Relaxed structures: Sr2AlTaO6

The Al and Ta atoms of Sr2AlTaO6 were arranged in different patterns on the sites that they share. All patterns used one cell of 20 atoms with 4 of these sites, and the atoms and the lattice relaxed.

Sr2AlTaO6 (P4/mmm), P4/mmm order with 67% unlike pairs, relaxed in HSE06 (VASP) (doubtful: the result may have an error that comes from the set-up or the analysis):
{"group": "P4/mmm", "cell": {"a": 5.486, "c": 3.961}, "sites": [["Al", "1c", 0.5, 0.5, 0], ["O", "1b", 0, 0, 0.5], ["O", "1d", 0.5, 0.5, 0.5], ["O", "4j", 0.2518, 0.2518, 0], ["Sr", "2e", 0, 0.5, 0.5], ["Ta", "1a", 0, 0, 0]]}

Sr2AlTaO6 (P4/mmm), P4/mmm order with 67% unlike pairs, relaxed in PBEsol (VASP) (doubtful: the result may have an error that comes from the set-up or the analysis):
{"group": "P4/mmm", "cell": {"a": 5.48, "c": 3.958}, "sites": [["Al", "1c", 0.5, 0.5, 0], ["O", "1b", 0, 0, 0.5], ["O", "1d", 0.5, 0.5, 0.5], ["O", "4j", 0.2528, 0.2528, 0], ["Sr", "2e", 0, 0.5, 0.5], ["Ta", "1a", 0, 0, 0]]}

Sr2AlTaO6 (P4/mmm), P4/mmm order with 67% unlike pairs, relaxed in r2SCAN (VASP) (doubtful: the result may have an error that comes from the set-up or the analysis):
{"group": "P4/mmm", "cell": {"a": 5.491, "c": 3.967}, "sites": [["Al", "1c", 0.5, 0.5, 0], ["O", "1b", 0, 0, 0.5], ["O", "1d", 0.5, 0.5, 0.5], ["O", "4j", 0.2527, 0.2527, 0], ["Sr", "2e", 0, 0.5, 0.5], ["Ta", "1a", 0, 0, 0]]}

Sr2AlTaO6 (P4/mmm), P4/mmm order with 33% unlike pairs, relaxed in HSE06 (VASP) (doubtful: the result may have an error that comes from the set-up or the analysis):
{"group": "P4/mmm", "cell": {"a": 3.924, "c": 7.815}, "sites": [["Al", "1c", 0.5, 0.5, 0], ["O", "2e", 0, 0.5, 0.5], ["O", "2f", 0, 0.5, 0], ["O", "2h", 0.5, 0.5, 0.2499], ["Sr", "2g", 0, 0, 0.2156], ["Ta", "1d", 0.5, 0.5, 0.5]]}

Sr2AlTaO6 (P4/mmm), P4/mmm order with 33% unlike pairs, relaxed in PBEsol (VASP) (doubtful: the result may have an error that comes from the set-up or the analysis):
{"group": "P4/mmm", "cell": {"a": 3.925, "c": 7.795}, "sites": [["Al", "1c", 0.5, 0.5, 0], ["O", "2e", 0, 0.5, 0.5], ["O", "2f", 0, 0.5, 0], ["O", "2h", 0.5, 0.5, 0.2486], ["Sr", "2g", 0, 0, 0.2162], ["Ta", "1d", 0.5, 0.5, 0.5]]}

Sr2AlTaO6 (P4/mmm), P4/mmm order with 33% unlike pairs, relaxed in r2SCAN (VASP) (doubtful: the result may have an error that comes from the set-up or the analysis):
{"group": "P4/mmm", "cell": {"a": 3.932, "c": 7.812}, "sites": [["Al", "1c", 0.5, 0.5, 0], ["O", "2e", 0, 0.5, 0.5], ["O", "2f", 0, 0.5, 0], ["O", "2h", 0.5, 0.5, 0.2489], ["Sr", "2g", 0, 0, 0.2165], ["Ta", "1d", 0.5, 0.5, 0.5]]}
